Relaxed surfaces of Cu3Sn4 (C2/m)

Miller indices refer to the conventional cell with roughly a = 12.6 Å, b = 4.2 Å, c = 5.3 Å, beta = 105.0°. A slab's termination, or an adsorbate's site, needn't be the most stable one. Unless it was free, the lattice is the bulk crystal's, which may come from another functional.

A (100) slab with CO added as an adsorbate (CCu12OSn16), relaxed in r2SCAN with the first 15 atoms held:
30
Lattice="6.9133 0 0 1.7496 6.6882 0 0 0 26.1988" pbc="T T F"
Sn 4.052 3.128 6.636
Sn 7.105 2.709 6.881
Sn 4.418 6.188 6.881
Sn 7.352 5.676 7.535
Cu 2.53 1.953 8.403
Cu 0.615 0.475 8.56
Cu 5.436 4.197 8.703
Sn 5.16 1.606 9.393
Sn 2.86 4.586 9.393
Cu 7.504 3.114 9.575
Cu 4.912 6.472 9.575
Sn 1.604 1.239 11.105
Sn 6.057 4.677 11.208
Cu 4.072 0.596 11.849
Cu 1.607 3.789 11.849
Sn 8.274 6.388 12.444
Sn 4.087 3.155 12.7
Cu 5.082 1.225 14.153
Sn 7.314 2.851 14.219
Cu 2.471 4.607 14.153
Sn 4.609 6.354 14.219
Cu 0.344 0.265 14.871
Cu 4.778 3.689 15.321
Sn 6.954 5.369 16.084
Sn 1.795 1.386 16.805
Sn 5.754 1.572 16.817
Sn 2.977 5.169 16.817
Cu 3.724 2.876 17.656
C 3.837 2.962 19.485
O 3.896 3.008 20.62
